Relaxed point defects in CaCsAu2As2 (P-3m1)

Each is one defect in a periodic cell, named by the atoms that it adds and removes. Nearby atoms may have rearranged, and its site needn't be the most stable one. Unless it was free, the lattice is the bulk crystal's, which may come from another functional.

One Ca vacancy (As18Au18Ca8Cs9), relaxed in r2SCAN:
53
Lattice="6.5441 -3.7783 -9.9684 0 7.5565 -9.9684 0 0 29.9053" pbc="T T T"
Au 4.369 2.522 -11.927
Au 6.536 -1.279 -11.8
Au 2.16 6.3 -11.8
As 4.377 2.527 -7.822
Cs 4.333 -0.018 -4.952
Cs 2.152 3.761 -4.952
As 4.369 -2.517 -2.118
As 6.502 1.276 -2.15
As 0.005 5.042 -2.118
As 4.356 4.992 -2.15
Au 4.244 2.45 -1.845
As 2.083 1.202 -1.335
Ca 4.577 -0.126 0.008
Ca 2.179 4.026 0.008
Au 2.084 1.203 1.322
Au 4.356 -2.512 2.029
As 2.206 -1.242 2.01
Au 6.538 1.271 1.989
As 0.028 2.531 2.01
As 4.324 2.496 2.019
Au 0.002 5.028 2.029
Au 4.37 5.026 1.989
Cs 0.053 0.03 4.934
Cs 4.337 0.045 4.946
Cs 2.208 3.733 4.946
Au 2.201 -1.222 7.947
As 2.233 1.289 7.874
Au 0.043 2.517 7.947
Au 6.511 -1.266 7.955
Au 4.447 2.567 7.997
Au 2.159 6.272 7.955
Ca 0.011 0.006 9.975
Ca 4.407 0.046 9.957
Ca 2.243 3.793 9.957
Au 2.219 1.281 11.977
As 2.183 -1.231 12.122
As 6.538 -1.232 12.085
As 0.026 2.506 12.122
As 4.374 2.525 12.124
As 2.202 6.277 12.085
Cs 0.013 0.007 14.978
Cs 4.381 0.024 14.971
Cs 2.211 3.781 14.971
As 4.348 -2.488 17.758
As 0.019 5.009 17.758
As 2.175 1.255 17.854
Ca 0.014 0.008 19.941
Ca 4.317 0.006 19.945
Ca 2.164 3.735 19.945
Au 4.435 -2.535 21.894
Au 2.178 1.257 21.945
Au 0.023 5.108 21.894
Cs 0.017 0.01 24.962
